Relaxed structures from a DFT study of a vacancy of Ba at the 180° domain wall on (100) in tetragonal BaTiO3

They can include metastable forms and reference structures, such as a clean host or a free molecule. Learned potentials proposed many of the starting structures, and made any amorphous part.

The defect with the wall at one place (Ba35O108Ti36, charge -2), relaxed in r2SCAN+rVV10:
179
Lattice="8.3186 0 0 0 7.8106 0 -0.0004 0 35.1627" pbc="T T T"
Ba 4.153 0.019 0.006
Ba 8.312 0.019 0.006
O 2.072 1.972 -0.002
O 6.231 1.972 -0.002
Ba 4.153 3.925 0.006
Ba 8.312 3.925 0.006
O 2.072 5.877 -0.002
O 6.231 5.877 -0.002
O 2.122 0.019 1.946
O 6.282 0.019 1.946
O 2.122 3.925 1.947
O 6.282 3.924 1.946
O 0.107 1.972 1.959
Ti 1.942 1.972 1.974
O 4.266 1.972 1.959
Ti 6.101 1.972 1.973
O 0.107 5.877 1.959
Ti 1.942 5.877 1.974
O 4.266 5.877 1.959
Ti 6.101 5.878 1.974
Ba 4.093 0.019 3.922
Ba 8.253 0.019 3.923
O 2.118 1.972 3.898
O 6.277 1.972 3.896
Ba 4.093 3.925 3.923
Ba 8.253 3.925 3.923
O 2.118 5.878 3.898
O 6.277 5.877 3.896
O 2.112 0.02 5.85
O 6.271 0.019 5.846
O 2.112 3.925 5.85
O 6.271 3.924 5.847
O 0.104 1.972 5.863
Ti 1.933 1.972 5.897
O 4.261 1.972 5.862
Ti 6.091 1.972 5.896
O 0.104 5.877 5.864
Ti 1.933 5.877 5.897
O 4.261 5.877 5.863
Ti 6.091 5.878 5.896
Ba 4.086 0.02 7.841
Ba 8.246 0.019 7.843
O 2.113 1.973 7.799
O 6.27 1.97 7.794
Ba 4.085 3.925 7.844
Ba 8.247 3.925 7.839
O 2.113 5.878 7.799
O 6.27 5.878 7.794
O 6.259 0.018 9.747
O 6.262 3.924 9.741
O 2.107 0.021 9.755
O 0.099 1.969 9.767
Ti 1.927 1.97 9.825
O 4.249 1.975 9.776
Ti 6.08 1.974 9.818
O 2.104 3.926 9.758
O 0.099 5.881 9.766
Ti 1.926 5.878 9.825
O 4.249 5.875 9.776
Ti 6.08 5.877 9.819
O 2.088 1.972 11.715
O 6.271 1.974 11.691
Ba 8.237 3.925 11.742
O 2.087 5.88 11.714
O 6.271 5.872 11.692
Ba 4.08 0.02 11.766
Ba 8.227 0.02 11.781
Ba 4.074 3.926 11.794
O 2.122 0.02 13.636
O 6.211 0.017 13.622
Ti 1.845 1.938 13.74
Ti 6.119 1.946 13.734
O 0.057 1.985 13.658
O 4.286 1.974 13.677
O 2.063 3.925 13.674
O 6.277 3.922 13.658
O 0.057 5.864 13.658
Ti 1.844 5.914 13.74
O 4.286 5.875 13.677
Ti 6.12 5.912 13.735
Ba 4.071 0.021 15.627
O 2.13 1.999 15.627
O 6.222 2 15.627
Ba 4.074 3.927 15.627
Ba 8.218 3.925 15.627
O 6.222 5.844 15.627
O 2.128 5.852 15.627
Ti 1.849 1.937 17.512
Ti 6.123 1.948 17.517
Ti 1.848 5.912 17.512
Ti 6.124 5.915 17.517
O 2.127 0.02 17.619
O 6.217 0.017 17.633
O 0.062 1.985 17.597
O 4.29 1.973 17.578
O 2.069 3.926 17.582
O 6.282 3.92 17.597
O 0.061 5.863 17.597
O 4.291 5.876 17.578
Ba 4.089 0.02 19.489
Ba 8.236 0.02 19.473
O 2.095 1.971 19.541
Ba 4.083 3.926 19.46
Ba 8.246 3.925 19.512
O 2.095 5.879 19.541
O 6.278 1.973 19.564
O 6.278 5.872 19.563
Ti 1.944 1.972 21.429
Ti 6.096 1.974 21.435
Ti 1.943 5.88 21.429
Ti 6.096 5.877 21.435
O 2.127 0.019 21.505
O 6.28 0.018 21.512
O 0.11 1.968 21.487
O 4.26 1.975 21.478
O 2.124 3.925 21.501
O 6.283 3.924 21.519
O 0.11 5.881 21.487
O 4.261 5.875 21.478
Ba 0.002 0.02 23.415
Ba 4.16 0.02 23.418
Ba 0.003 3.925 23.419
Ba 4.159 3.925 23.415
O 2.075 1.972 23.461
O 6.23 1.97 23.466
O 2.074 5.876 23.461
O 6.23 5.878 23.466
O 2.027 0.019 25.409
O 6.187 0.019 25.413
Ti 2.206 1.972 25.364
O 4.041 1.972 25.402
Ti 6.365 1.972 25.365
O 8.201 1.972 25.401
O 2.027 3.924 25.41
O 6.187 3.924 25.412
Ti 2.205 5.878 25.364
O 4.041 5.877 25.402
Ti 6.365 5.878 25.365
O 8.201 5.877 25.401
Ba 0.05 0.019 27.338
Ba 4.209 0.019 27.339
Ba 0.049 3.925 27.338
Ba 4.209 3.925 27.338
O 2.025 1.971 27.366
O 6.184 1.972 27.368
O 2.025 5.877 27.366
O 6.184 5.877 27.368
O 2.027 0.019 29.313
O 6.187 0.019 29.314
Ti 2.206 1.972 29.288
O 4.035 1.972 29.306
Ti 6.366 1.972 29.288
O 8.195 1.972 29.306
O 2.027 3.924 29.313
O 6.187 3.924 29.314
Ti 2.206 5.877 29.288
O 4.035 5.877 29.306
Ti 6.366 5.877 29.288
O 8.195 5.877 29.306
Ba 0.048 0.019 31.253
Ba 4.207 0.019 31.253
O 2.022 1.972 31.263
O 6.182 1.972 31.263
Ba 0.048 3.925 31.253
Ba 4.207 3.925 31.253
O 2.022 5.877 31.263
O 6.182 5.877 31.263
O 2.022 0.019 33.214
O 6.181 0.019 33.214
Ti 2.202 1.972 33.209
O 4.036 1.972 33.207
Ti 6.361 1.972 33.209
O 8.196 1.972 33.207
O 2.022 3.924 33.214
O 6.181 3.924 33.214
Ti 2.202 5.878 33.209
O 4.036 5.877 33.207
Ti 6.361 5.877 33.209
O 8.196 5.877 33.208
